Relaxed surfaces of Bi2TeS2 (R3m)

Miller indices refer to the conventional cell with roughly a = 4.2 Å, c = 30.5 Å. A slab's termination, or an adsorbate's site, needn't be the most stable one. Unless it was free, the lattice is the bulk crystal's, which may come from another functional.

A (11-20) slab (18 Bi, 18 S and 9 Te atoms), relaxed in r2SCAN+rVV10 with the first 15 atoms held:
45
Lattice="7.1685 0 0 2.3895 9.7889 0 0 0 31.0149" pbc="T T F"
Bi 3.584 0.08 13.438
Te 1.195 1.897 13.438
S 5.974 4.881 13.438
Bi 3.584 6.256 13.438
S 8.363 8.026 13.438
Bi 7.168 0.08 15.507
Te 4.779 1.897 15.507
S 2.389 4.881 15.507
Bi 7.168 6.256 15.507
S 4.779 8.026 15.507
Bi 3.584 0.08 17.577
Te 1.195 1.897 17.577
S 5.974 4.881 17.577
Bi 3.584 6.256 17.577
S 8.363 8.026 17.577
Te 4.671 1.366 6.844
Bi 9.461 9.582 7.195
S 4.831 7.761 7.443
S 2.484 4.67 7.461
Bi 7.488 5.963 7.463
S 8.503 7.907 9.016
Te 1.138 1.679 9.092
Bi 5.908 9.664 9.095
Bi 3.832 6.124 9.219
S 6.222 4.724 9.349
Te 4.736 1.837 11.299
Bi 7.168 0.099 11.4
S 4.757 8.021 11.416
Bi 7.246 6.202 11.537
S 2.297 4.806 11.581
S 2.297 4.806 19.434
Bi 7.246 6.202 19.478
Bi 7.168 0.099 19.614
S 4.757 8.021 19.598
Te 4.736 1.837 19.716
S 6.222 4.724 21.666
Bi 3.832 6.124 21.795
Te 1.138 1.679 21.923
Bi 5.908 9.664 21.92
S 8.503 7.907 21.998
S 2.484 4.67 23.553
Bi 7.488 5.963 23.552
S 4.831 7.761 23.572
Bi 9.461 9.582 23.82
Te 4.671 1.366 24.171
